Relaxed point defects in SeO2 (Pmc21)

Each is one defect in a periodic cell, named by the atoms that it adds and removes. Nearby atoms may have rearranged, and its site needn't be the most stable one. Unless it was free, the lattice is the bulk crystal's, which may come from another functional.

F in place of one O atom (FO47Se24, charge +1), loosely relaxed in r2SCAN+rVV10:
72
Lattice="-5.0816 -4.4872 -7.329 5.0816 -4.4872 -7.329 0 -8.9745 7.329" pbc="T T T"
Se 0.015 -9.498 -11.099
O 1.208 -8.143 -10.881
O -1.281 -8.256 -10.773
O 0.065 -10.108 -9.586
O -0.079 -14.616 -9.477
Se 2.361 -5.652 -8.318
Se -2.442 -5.645 -8.309
O -2.496 -7.227 -7.941
O 2.371 -7.233 -7.943
Se -0.01 -8.458 -7.379
Se 0.077 -12.938 -7.309
O 3.816 -5.187 -7.179
O -3.82 -5.1 -7.157
O -1.277 -9.721 -7.061
O 1.253 -9.708 -7.062
O 1.311 -14.216 -7.038
O -1.251 -14.109 -6.993
O -1.28 -5.134 -7.044
O 1.27 -5.07 -7.022
F -0.057 -16.767 -6.122
O -0.011 -7.805 -5.876
O 0.096 -12.337 -5.771
Se -2.501 -12.289 -4.611
Se 2.509 -12.287 -4.62
Se -2.622 -7.795 -4.616
Se 2.478 -7.802 -4.578
Se -2.447 -3.293 -4.604
Se 2.471 -3.31 -4.571
O -2.487 -10.694 -4.284
O 2.469 -10.698 -4.272
O -2.681 -6.187 -4.321
O 2.456 -6.196 -4.265
Se 0.012 -14.013 -3.663
Se -0.082 -9.492 -3.71
Se 0 -5.091 -3.648
O -1.248 -12.787 -3.368
O 1.323 -12.833 -3.355
O -3.774 -12.734 -3.386
O -3.826 -8.32 -3.355
O 1.241 -8.306 -3.359
O -1.306 -8.184 -3.437
O 3.772 -8.234 -3.381
O 1.235 -3.802 -3.353
O -1.32 -3.893 -3.329
O -0.133 -10.131 -2.199
O 0.014 -14.612 -2.113
O 0.014 -5.695 -2.124
Se -2.465 -10.115 -0.93
Se 2.655 -10.142 -0.949
Se -2.527 -5.671 -0.899
Se 2.513 -5.675 -0.915
O 2.711 -11.752 -0.658
O -2.43 -11.725 -0.638
O 2.482 -7.275 -0.575
O -2.495 -7.263 -0.537
Se -0.04 -12.822 0.005
Se 0.101 -8.469 -0.038
Se -0.005 -3.919 -0.014
O 1.301 -9.801 0.214
O -1.241 -9.635 0.306
O -1.295 -5.124 0.329
O 1.27 -5.146 0.299
O -0.048 -12.254 1.543
O 0.152 -7.869 1.494
O 0.016 -3.261 1.492
O -2.382 -10.676 3.112
O 2.477 -10.686 3.119
Se 0.021 -9.443 3.615
Se -0.06 -5.01 3.659
O -1.235 -8.219 3.895
O 0.004 -10.001 5.208
Se -0.043 -8.589 6.912

F in place of one O atom (FO47Se24, charge -1), loosely relaxed in r2SCAN+rVV10:
72
Lattice="-5.0816 -4.4872 -7.329 5.0816 -4.4872 -7.329 0 -8.9745 7.329" pbc="T T T"
Se -0.061 -9.494 -11.086
O 1.171 -8.194 -10.861
O -1.384 -8.366 -10.644
O -0.155 -14.667 -9.563
O 0.046 -10.166 -9.594
Se -2.375 -5.717 -8.332
Se 2.788 -5.494 -8.126
O -2.311 -7.325 -8.006
O 2.781 -7.111 -7.836
Se 0.046 -12.907 -7.423
Se -0.03 -8.437 -7.415
O -1.256 -9.734 -7.151
O 1.244 -14.241 -7.133
O -1.31 -14.038 -7.122
O 1.283 -9.646 -7.101
O -3.646 -5.38 -7.136
O -1.133 -5.203 -7.094
O 1.419 -5.106 -6.992
O 3.973 -4.986 -6.822
O 0.071 -12.292 -5.903
O -0.045 -7.833 -5.887
F -0.97 -16.009 -5.376
Se -2.523 -3.353 -4.657
Se -2.506 -12.38 -4.561
Se 2.653 -12.322 -4.616
Se -2.665 -7.827 -4.627
Se 2.424 -7.848 -4.644
Se 2.551 -3.202 -4.569
O -2.487 -10.761 -4.297
O 2.689 -10.706 -4.327
O 2.379 -6.26 -4.281
O -2.703 -6.235 -4.263
Se 0.13 -14 -3.706
Se -0.129 -9.566 -3.741
Se -0.009 -5.046 -3.651
O -1.338 -8.271 -3.454
O 3.757 -8.261 -3.48
O -3.782 -12.778 -3.354
O -1.211 -12.81 -3.377
O 1.336 -12.689 -3.423
O -3.856 -8.396 -3.399
O 1.218 -8.407 -3.408
O -1.365 -3.815 -3.381
O 1.198 -3.895 -3.264
O 0.162 -14.633 -2.197
O -0.146 -10.176 -2.212
O -0.133 -5.724 -2.14
Se -2.489 -10.171 -0.953
Se 2.545 -10.092 -1.016
Se -2.52 -5.616 -0.975
Se 2.487 -5.644 -0.993
O 2.542 -11.682 -0.683
O -2.512 -7.219 -0.653
O 2.453 -7.248 -0.679
O -2.411 -11.763 -0.571
Se 0.017 -8.378 -0.071
Se -0.005 -3.89 -0.067
Se 0.101 -12.893 -0.025
Se -4.751 -12.919 0.164
O 1.258 -9.648 0.208
O 1.283 -5.134 0.245
O -1.296 -9.588 0.263
O -1.284 -5.113 0.263
O 0.002 -12.244 1.478
O 0.03 -7.765 1.452
O 0.029 -3.277 1.457
O -2.522 -10.707 2.935
O 2.3 -10.674 3.395
Se -0.116 -5.082 3.573
Se 0.067 -9.607 3.657
O -1.227 -8.336 3.932
O -0.012 -10.239 5.157

F in place of one O atom (FO47Se24, charge -3), loosely relaxed in r2SCAN+rVV10:
72
Lattice="-5.0816 -4.4872 -7.329 5.0816 -4.4872 -7.329 0 -8.9745 7.329" pbc="T T T"
Se -0.102 -9.537 -11.191
O 1.205 -8.344 -10.864
O -1.312 -8.207 -10.887
O -0.113 -10.197 -9.699
O -0.023 -14.641 -9.564
F 2.024 -7.873 -8.502
Se -2.411 -5.578 -8.186
O -2.36 -7.185 -7.859
Se 2.991 -6.299 -7.556
Se 0.059 -8.584 -7.503
Se -0.118 -12.795 -7.357
Se 0.031 -17.361 -7.328
O 1.221 -9.999 -7.284
O -1.239 -14.18 -7.114
O 1.286 -13.953 -7.074
O -3.841 -5.237 -7.122
O -1.233 -9.67 -6.917
O -1.349 -4.988 -6.912
O 1.221 -4.936 -6.73
O 3.924 -4.957 -6.585
O 0.322 -7.854 -6.043
O 0.311 -16.509 -5.947
O -0.114 -12.28 -5.794
Se -2.702 -7.839 -4.827
Se 2.493 -7.803 -4.683
Se -2.586 -3.316 -4.683
Se -2.462 -12.321 -4.595
Se 2.381 -3.299 -4.64
Se 2.584 -12.404 -4.537
O -2.708 -6.248 -4.469
O 2.613 -10.784 -4.274
O -2.411 -10.719 -4.252
O 2.478 -6.234 -4.234
Se -0.086 -9.515 -3.831
O -1.289 -8.202 -3.677
Se -0.087 -5.056 -3.745
Se 0.04 -14.087 -3.602
O -3.808 -8.379 -3.498
O 1.25 -8.342 -3.474
O 3.779 -8.321 -3.458
O -1.371 -3.857 -3.392
O 1.24 -3.879 -3.368
O -1.282 -12.857 -3.345
O 1.267 -12.776 -3.349
O -0.145 -10.08 -2.29
O -0.101 -5.757 -2.264
O -0.01 -14.672 -2.088
Se 2.51 -10.077 -0.96
Se -2.635 -10.019 -1.004
Se -2.415 -5.675 -1.017
O -2.697 -11.628 -0.753
O 2.535 -11.679 -0.675
Se 2.48 -5.753 -0.729
O 2.814 -7.405 -0.544
O -2.163 -7.243 -0.549
Se -0.228 -3.45 -0.106
Se -0.055 -8.392 -0.043
Se 0.1 -12.793 0.148
O -1.28 -9.691 0.171
O -1.342 -4.874 0.193
O 1.247 -9.651 0.259
O 1.281 -5.532 0.376
O -0.102 -7.853 1.505
O 0.107 -3.196 1.516
O -0.128 -12.028 1.638
O -2.613 -10.706 3.043
O 2.395 -10.672 3.066
Se 0.082 -9.575 3.592
Se -0.065 -5.076 3.561
O 1.261 -8.208 3.859
O -1.264 -8.397 4.001
O 0.209 -10.229 5.072

F in place of one O atom (FO47Se24, charge -2, atomic moments summing to 0.8 μB), loosely relaxed in r2SCAN+rVV10:
72
Lattice="-5.0816 -4.4872 -7.329 5.0816 -4.4872 -7.329 0 -8.9745 7.329" pbc="T T T"
Se -0.11 -9.543 -11.181
O 1.249 -8.386 -10.864
O -1.298 -8.212 -10.868
O -0.106 -10.211 -9.695
O 0.026 -14.644 -9.545
F 1.871 -7.679 -8.456
Se -2.401 -5.594 -8.212
O -2.428 -7.19 -7.855
Se 2.927 -6.077 -7.782
Se -0.026 -8.598 -7.462
Se 0.129 -17.268 -7.358
Se -0.154 -12.822 -7.349
O 1.176 -9.976 -7.27
O -1.26 -14.224 -7.107
O 1.277 -13.924 -7.056
O -3.722 -5.11 -7.07
O -1.203 -5.064 -6.981
O -1.299 -9.735 -6.935
O 1.351 -5.272 -6.876
O 3.957 -4.868 -6.746
O 0.204 -7.921 -5.973
O 0.328 -16.5 -5.904
O -0.177 -12.287 -5.793
Se -2.624 -7.847 -4.772
Se -2.656 -3.289 -4.736
Se 2.406 -3.314 -4.659
Se -2.489 -12.32 -4.584
Se 2.518 -7.85 -4.63
Se 2.602 -12.392 -4.516
O -2.619 -6.246 -4.456
O 2.39 -15.166 -4.331
O 2.517 -6.253 -4.287
O 2.65 -10.78 -4.219
O -2.451 -10.72 -4.228
Se -0.058 -9.532 -3.764
Se -0.12 -5.015 -3.762
Se 0.029 -14.073 -3.658
O -1.282 -8.24 -3.576
O -3.802 -8.328 -3.482
O -1.318 -3.718 -3.504
O 1.247 -12.764 -3.374
O 1.264 -8.325 -3.425
O 3.792 -8.34 -3.415
O 1.251 -3.881 -3.397
O -1.295 -12.854 -3.35
O -0.184 -5.656 -2.253
O 0.002 -14.699 -2.155
O -0.103 -10.101 -2.224
Se -2.607 -9.996 -0.968
Se -2.482 -5.635 -1.033
Se 2.467 -10.114 -0.928
Se 2.418 -5.775 -0.752
O -2.662 -11.604 -0.688
O 2.49 -11.722 -0.631
O -2.197 -7.197 -0.601
O 2.671 -7.431 -0.539
Se -0.241 -3.492 -0.103
Se 0.254 -12.984 -0.023
Se -0.029 -8.379 0.01
O -1.29 -9.649 0.231
O -1.433 -4.82 0.2
O 1.238 -9.665 0.31
O 1.201 -5.477 0.327
O 0.184 -12.214 1.452
O 0.046 -3.175 1.507
O -0.078 -7.841 1.561
O 2.387 -10.688 3.039
Se -0.017 -5.074 3.584
Se 0.082 -9.585 3.678
O 1.258 -8.24 3.915
O -1.286 -8.438 4.054
O 0.212 -10.203 5.187

F in place of one O atom (FO47Se24, atomic moments summing to 0.7 μB), loosely relaxed in r2SCAN+rVV10:
72
Lattice="-5.0816 -4.4872 -7.329 5.0816 -4.4872 -7.329 0 -8.9745 7.329" pbc="T T T"
Se -0.119 -9.835 -11.116
O -1.245 -8.442 -10.754
F 1.498 -7.668 -10.73
O -0.089 -14.642 -9.504
O 0.111 -10.214 -9.519
Se 2.466 -10.131 -8.335
Se -2.622 -5.63 -8.273
Se 2.466 -5.618 -8.213
O -2.636 -7.23 -7.945
O 2.424 -7.213 -7.859
Se -0.059 -17.35 -7.365
Se 0.062 -12.912 -7.37
Se -0.055 -8.43 -7.398
O 1.292 -14.207 -7.098
O -1.316 -9.694 -7.099
O 1.236 -9.65 -7.095
O -1.31 -5.196 -7.079
O 3.795 -5.187 -7.069
O -1.265 -14.095 -7.032
O -3.833 -5.105 -7.043
O 1.238 -5.06 -6.992
O -0.088 -16.73 -5.853
O -0.065 -7.824 -5.871
O 0.102 -12.303 -5.845
Se -2.3 -3.174 -4.661
Se -2.503 -12.322 -4.615
Se 2.557 -12.332 -4.602
Se -2.591 -7.863 -4.626
Se 2.407 -7.9 -4.609
Se 2.624 -3.36 -4.605
O -2.484 -10.713 -4.319
O -2.591 -6.264 -4.313
O 2.325 -6.29 -4.327
O -2.403 -15.231 -4.213
O 2.468 -10.738 -4.244
Se 0.061 -5.08 -3.751
Se 0.004 -14.07 -3.672
Se -0.101 -9.615 -3.699
O 1.282 -3.791 -3.453
O 1.368 -12.926 -3.363
O -3.723 -12.757 -3.372
O -1.201 -12.767 -3.426
O 1.205 -8.409 -3.367
O -3.866 -8.347 -3.411
O -1.326 -8.327 -3.411
O 3.734 -8.285 -3.427
O -1.258 -3.869 -3.393
O -0.119 -10.234 -2.177
O 0.047 -5.694 -2.23
O -0.043 -14.642 -2.132
Se -2.474 -10.126 -0.954
Se 2.483 -5.655 -0.969
Se 2.609 -10.135 -0.948
O -2.627 -7.247 -0.697
O -2.419 -11.723 -0.587
O 2.638 -11.735 -0.606
O 2.468 -7.259 -0.649
Se 0.08 -8.402 -0.08
Se -0.067 -3.945 -0.073
Se -0.106 -12.891 -0.037
O 1.278 -9.726 0.216
O -1.322 -5.214 0.202
O 1.234 -5.159 0.238
O -1.267 -9.557 0.26
O 0.121 -7.775 1.435
O -0.08 -3.336 1.45
O -0.174 -12.262 1.496
O -2.038 -10.55 2.837
Se 0.059 -9.501 3.605
Se -0.083 -5.065 3.625
O -1.179 -8.212 3.881
O 0.016 -10.125 5.125

F in place of one O atom (FO47Se24, charge +1), loosely relaxed in HSE06:
72
Lattice="-5.0816 -4.4872 -7.329 5.0816 -4.4872 -7.329 0 -8.9745 7.329" pbc="T T T"
Se 0.022 -9.471 -11.085
O 1.22 -8.154 -10.884
O -1.269 -8.252 -10.798
O 0.061 -10.071 -9.584
O -0.075 -14.589 -9.493
Se -2.444 -5.649 -8.294
Se 2.359 -5.649 -8.302
O -2.491 -7.217 -7.935
O 2.37 -7.217 -7.942
Se -0.006 -8.483 -7.365
Se 0.082 -12.96 -7.313
O 3.802 -5.189 -7.208
O -3.828 -5.117 -7.186
O 1.318 -14.21 -7.061
O -1.27 -9.718 -7.071
O 1.26 -9.709 -7.063
O -1.245 -14.113 -7.022
O -1.291 -5.133 -7.043
O 1.268 -5.074 -7.031
F -0.057 -16.793 -6.163
O -0.009 -7.836 -5.875
O 0.098 -12.368 -5.788
Se -2.495 -12.292 -4.596
Se 2.496 -12.286 -4.605
Se -2.625 -7.796 -4.589
Se 2.474 -7.802 -4.564
Se -2.435 -3.302 -4.572
Se 2.465 -3.312 -4.547
O -2.478 -10.708 -4.294
O 2.466 -10.706 -4.287
O -2.675 -6.202 -4.304
O 2.457 -6.211 -4.263
Se -0.084 -9.461 -3.699
Se 0.009 -13.99 -3.646
Se 0.006 -5.065 -3.621
O -1.256 -12.785 -3.377
O 1.311 -12.816 -3.363
O -3.778 -12.727 -3.396
O -3.835 -8.314 -3.368
O 1.232 -8.292 -3.377
O -1.314 -8.19 -3.437
O 3.766 -8.237 -3.396
O -1.306 -3.884 -3.319
O 1.249 -3.806 -3.339
O -0.121 -10.095 -2.201
O 0.007 -14.579 -2.111
O 0.017 -5.676 -2.117
Se -2.459 -10.117 -0.92
Se 2.649 -10.13 -0.943
Se -2.527 -5.67 -0.88
Se 2.516 -5.675 -0.89
O 2.701 -11.727 -0.675
O -2.431 -11.713 -0.64
O 2.488 -7.26 -0.567
O -2.499 -7.251 -0.544
Se -0.044 -12.851 0.023
Se 0.097 -8.491 -0.026
Se 0.001 -3.965 0
O 1.307 -9.782 0.201
O -1.231 -9.644 0.291
O 1.28 -5.163 0.306
O -1.292 -5.145 0.319
O -0.046 -12.278 1.543
O 0.145 -7.902 1.497
O 0.012 -3.302 1.486
O -2.378 -10.698 3.122
O 2.47 -10.703 3.129
Se 0.012 -9.401 3.617
Se -0.065 -4.987 3.661
O -1.245 -8.202 3.886
O -0.003 -9.971 5.191
Se -0.045 -8.617 6.894

F in place of one O atom (FO47Se24, atomic moments summing to 0.8 μB), relaxed in HSE06:
72
Lattice="-5.0816 -4.4872 -7.329 5.0816 -4.4872 -7.329 0 -8.9745 7.329" pbc="T T T"
Se 0.083 -9.528 -10.959
O 1.309 -8.268 -10.661
O -1.291 -8.468 -10.541
O -0.072 -14.614 -9.542
O 0.146 -10.221 -9.486
Se 2.504 -10.137 -8.257
Se -2.567 -5.618 -8.28
Se 2.412 -5.601 -8.265
O -2.652 -7.175 -7.86
O 2.445 -7.164 -7.86
Se 0.086 -12.92 -7.356
Se -0.042 -8.477 -7.374
O 3.789 -5.055 -7.178
O -3.853 -4.941 -7.156
O 1.304 -14.196 -7.109
O -1.247 -14.076 -7.064
O -1.3 -9.703 -7.089
O 1.267 -9.649 -7.056
O -1.318 -5.15 -7.101
O 1.249 -5.035 -7.044
O -0.055 -7.826 -5.884
O 0.107 -12.318 -5.845
F -0.407 -16.596 -5.377
Se -2.534 -12.333 -4.568
Se 2.547 -12.339 -4.573
Se -2.612 -7.823 -4.627
Se 2.486 -7.84 -4.622
Se -2.471 -3.365 -4.511
Se 2.782 -3.312 -4.547
O 2.574 -10.75 -4.258
O -2.574 -10.744 -4.256
O 2.473 -6.252 -4.326
O -2.658 -6.235 -4.332
O -2.336 -15.206 -4.12
Se 0.003 -14.005 -3.685
Se -0.077 -9.488 -3.719
Se 0.149 -4.983 -3.683
O -1.32 -8.237 -3.45
O -1.234 -12.752 -3.401
O 1.31 -12.807 -3.377
O -3.845 -8.33 -3.425
O 1.239 -8.324 -3.424
O 3.767 -8.274 -3.444
O 1.31 -3.723 -3.422
O -1.249 -3.878 -3.34
O 0.006 -14.611 -2.169
O -0.097 -10.101 -2.212
O 0.154 -5.642 -2.183
Se -2.46 -10.069 -0.958
Se 2.638 -10.072 -0.974
Se 2.474 -5.647 -0.933
O -2.432 -11.668 -0.711
O 2.694 -11.672 -0.728
O -2.578 -7.236 -0.609
O 2.452 -7.234 -0.617
Se 5 -12.9 -0.38
Se -0.038 -3.949 -0.057
Se -0.092 -12.846 -0.032
Se 0.09 -8.442 -0.041
O 1.308 -9.729 0.189
O -1.292 -5.184 0.238
O -1.243 -9.597 0.266
O 1.258 -5.134 0.274
O -0.054 -3.302 1.436
O -0.14 -12.239 1.468
O 0.129 -7.85 1.474
O -2.441 -10.745 3.113
Se 0.017 -9.567 3.593
Se -0.06 -5.025 3.607
O 1.306 -8.367 3.94
O -1.232 -8.336 3.903
O 0.012 -10.225 5.083

F in place of one O atom (FO47Se24, charge -1), loosely relaxed in HSE06:
72
Lattice="-5.0816 -4.4872 -7.329 5.0816 -4.4872 -7.329 0 -8.9745 7.329" pbc="T T T"
Se -0.053 -9.465 -11.083
O 1.171 -8.188 -10.868
O -1.383 -8.363 -10.665
O -0.145 -14.639 -9.567
O 0.05 -10.134 -9.606
Se -2.366 -5.727 -8.306
Se 2.8 -5.496 -8.098
O -2.282 -7.323 -8.003
O 2.796 -7.098 -7.82
Se 0.042 -12.931 -7.418
Se -0.024 -8.474 -7.408
O -1.258 -9.737 -7.156
O 1.248 -14.23 -7.143
O -1.31 -14.041 -7.136
O 1.289 -9.653 -7.115
O -3.642 -5.402 -7.14
O -1.129 -5.214 -7.1
O 1.428 -5.099 -7
O 3.973 -4.998 -6.827
O 0.07 -12.321 -5.914
O -0.032 -7.872 -5.896
F -0.996 -16.006 -5.389
Se 2.656 -12.324 -4.598
Se 2.431 -7.851 -4.628
Se -2.662 -7.831 -4.613
Se -2.524 -3.347 -4.636
Se 2.543 -3.194 -4.558
Se -2.512 -12.376 -4.545
O -2.493 -10.771 -4.298
O 2.69 -10.723 -4.329
O -2.704 -6.252 -4.271
O 2.391 -6.276 -4.282
Se 0.121 -13.967 -3.702
Se -0.126 -9.535 -3.732
Se -0.016 -5.018 -3.636
O -1.342 -8.268 -3.467
O 3.752 -8.271 -3.487
O -3.782 -12.776 -3.362
O -1.214 -12.802 -3.392
O 1.337 -12.693 -3.436
O -3.859 -8.388 -3.41
O 1.214 -8.395 -3.426
O -1.372 -3.815 -3.385
O 1.196 -3.891 -3.266
O 0.149 -14.598 -2.207
O -0.145 -10.14 -2.219
O -0.146 -5.69 -2.137
Se 2.543 -10.083 -1.004
Se -2.512 -5.619 -0.962
Se 2.491 -5.633 -0.976
Se -2.492 -10.171 -0.929
O 2.528 -11.661 -0.703
O -2.509 -7.208 -0.659
O 2.449 -7.224 -0.692
O -2.423 -11.748 -0.557
Se 0.013 -8.409 -0.062
Se -0.008 -3.922 -0.051
Se 0.103 -12.925 -0.016
Se -4.748 -12.95 0.178
O 1.261 -9.644 0.196
O 1.283 -5.135 0.239
O -1.292 -9.598 0.257
O -1.286 -5.124 0.257
O 0.028 -7.797 1.445
O -0.008 -12.281 1.474
O 0.028 -3.315 1.458
O -2.523 -10.716 2.934
O 2.286 -10.679 3.393
Se -0.107 -5.058 3.585
Se 0.066 -9.578 3.663
O -1.225 -8.332 3.928
O -0.018 -10.224 5.14

F in place of one O atom (FO47Se24, charge -2, atomic moments summing to 0.8 μB), loosely relaxed in HSE06:
72
Lattice="-5.0816 -4.4872 -7.329 5.0816 -4.4872 -7.329 0 -8.9745 7.329" pbc="T T T"
Se 0.006 -9.518 -11.086
O 1.274 -8.299 -10.858
O -1.253 -8.31 -10.75
O -0.107 -14.667 -9.555
O 0.079 -10.133 -9.575
Se 2.401 -10.087 -8.295
Se -2.383 -5.717 -8.269
O -2.137 -7.32 -8.071
Se 2.769 -5.521 -8.064
O 2.734 -7.13 -7.829
Se 0.06 -12.912 -7.434
Se -0.144 -8.477 -7.387
O 1.264 -14.21 -7.167
O -3.702 -5.601 -7.19
O -1.323 -13.981 -7.145
O -1.3 -9.753 -7.147
O 1.252 -9.623 -7.042
O -1.19 -5.115 -7.021
O 1.375 -5.14 -6.998
Se 0.285 -17.515 -6.782
O 3.928 -5.141 -6.752
O 0.095 -12.316 -5.92
O -0.146 -7.855 -5.872
F -0.781 -16.139 -5.809
Se -2.705 -3.233 -4.829
Se -2.553 -12.347 -4.57
Se 2.54 -12.311 -4.633
Se -2.629 -7.857 -4.639
Se 2.51 -7.831 -4.642
Se 2.498 -3.28 -4.516
O 2.428 -15.116 -4.364
O 2.55 -10.712 -4.352
O -2.558 -10.747 -4.295
O -2.698 -6.28 -4.333
O 2.545 -6.26 -4.293
Se 0.033 -13.992 -3.708
Se -0.074 -9.493 -3.749
O -1.338 -8.272 -3.452
O 1.225 -8.317 -3.471
Se 0.065 -5.042 -3.46
O -1.253 -12.761 -3.42
O 1.279 -12.73 -3.445
O -3.86 -8.393 -3.434
O 3.744 -8.337 -3.444
O 1.329 -3.761 -3.267
O -1.174 -4.13 -2.909
O 0.07 -14.595 -2.207
O -0.07 -10.102 -2.236
O 0.469 -5.854 -2.029
Se 2.552 -10.068 -1.02
Se 2.351 -5.619 -1.027
Se -2.446 -10.114 -0.939
O 2.525 -11.648 -0.737
O -2.656 -7.204 -0.702
O -2.328 -11.683 -0.57
O 2.333 -7.195 -0.621
Se 0.069 -8.344 -0.079
Se 0.092 -12.9 0.013
Se -0.118 -3.913 -0.047
O 1.262 -9.632 0.172
O -1.298 -5.22 0.151
O -1.282 -9.495 0.259
O 1.286 -4.983 0.271
O 0.096 -7.742 1.432
O 0.083 -12.226 1.491
O -0.161 -3.383 1.5
O 2.479 -10.676 3.225
Se -0.011 -9.529 3.631
Se -0.079 -5.082 3.599
O -1.27 -8.266 3.86
O 1.271 -8.3 3.944
O -0.088 -10.163 5.107

F in place of one O atom (FO47Se24, charge -3), relaxed in HSE06:
72
Lattice="-5.0816 -4.4872 -7.329 5.0816 -4.4872 -7.329 0 -8.9745 7.329" pbc="T T T"
Se -0.244 -9.522 -10.696
O -1.656 -8.403 -10.428
O 0.848 -8.744 -9.782
O -0.154 -14.65 -9.589
O -0.782 -10.648 -9.523
Se -2.392 -10.24 -8.426
Se -2.365 -5.658 -8.292
Se 2.898 -5.561 -8.217
O -2.41 -7.218 -7.838
O 2.943 -7.118 -7.766
Se 0.034 -12.905 -7.454
Se 0.009 -8.375 -7.337
O 1.311 -14.14 -7.201
O -1.256 -9.631 -7.165
O -1.046 -5.161 -7.192
O 1.496 -5.14 -7.156
O -1.227 -14.151 -7.132
O 1.301 -9.553 -7.112
O -3.563 -5.054 -7.127
O 4.028 -4.848 -7.014
O 0.081 -12.263 -5.973
O -0.046 -7.894 -5.771
F -0.872 -16.253 -5.105
Se -2.786 -3.24 -4.905
Se 2.389 -7.911 -4.694
Se 2.73 -12.378 -4.582
Se -2.672 -7.888 -4.631
Se 2.487 -3.291 -4.487
Se -2.344 -12.374 -4.41
O 2.356 -6.329 -4.411
O 2.121 -15.03 -4.338
O 2.739 -10.776 -4.274
O -2.703 -6.304 -4.347
O -2.444 -10.75 -4.112
Se 0.408 -14.267 -3.819
Se -0.312 -4.885 -3.768
Se -0.147 -9.554 -3.688
O 3.728 -8.355 -3.575
O 1.376 -12.778 -3.499
O -1.666 -3.742 -3.532
O -3.884 -8.387 -3.409
O 1.226 -8.427 -3.421
O -1.347 -8.296 -3.422
O 0.962 -3.821 -3.372
O -3.762 -12.833 -3.33
O -1.162 -12.844 -3.333
O 0.302 -14.815 -2.298
O -0.413 -5.619 -2.286
O -0.108 -10.108 -2.146
Se -2.438 -10.03 -1.032
Se 2.572 -10.034 -0.993
Se -2.438 -5.494 -0.986
O -2.421 -11.625 -0.796
O 2.52 -11.633 -0.782
O -2.552 -7.1 -0.759
O 2.632 -7.306 -0.602
Se 0.236 -12.904 -0.188
Se -4.769 -12.75 -0.166
Se 0.067 -8.363 -0.017
Se 0.163 -4.043 -0.028
O 1.316 -9.601 0.237
O -1.262 -9.536 0.236
O 1.296 -5.296 0.239
O -1.241 -5.147 0.298
O 0.213 -12.196 1.26
O 0.04 -7.786 1.498
O 0.18 -3.37 1.476
O 2.24 -10.712 3.307
Se -0.096 -5.096 3.546
Se 0.167 -9.631 3.648
O -1.183 -8.414 3.946
O 0.038 -10.325 5.114
